Relaxed crystal structures

Gd3(BO3)S3 (P-1), relaxed in r2SCAN:
{"group": "P-1", "cell": {"a": 3.983, "b": 7.609, "c": 11.186, "alpha": 91.25, "beta": 91.24, "gamma": 90.49}, "sites": [["Gd", "2i", 0.2262, 0.2379, 0.006], ["Gd", "2i", 0.2294, 0.6298, 0.6771], ["Gd", "2i", 0.2639, 0.1397, 0.6477], ["B", "2i", 0.3912, 0.5602, 0.1478], ["O", "2i", 0.2654, 0.6297, 0.0442], ["O", "2i", 0.2776, 0.4014, 0.1882], ["O", "2i", 0.3216, 0.3638, 0.802], ["S", "2i", 0.2367, 0.6264, 0.4176], ["S", "2i", 0.252, 0.9413, 0.8602], ["S", "2i", 0.2533, 0.1158, 0.395]]}
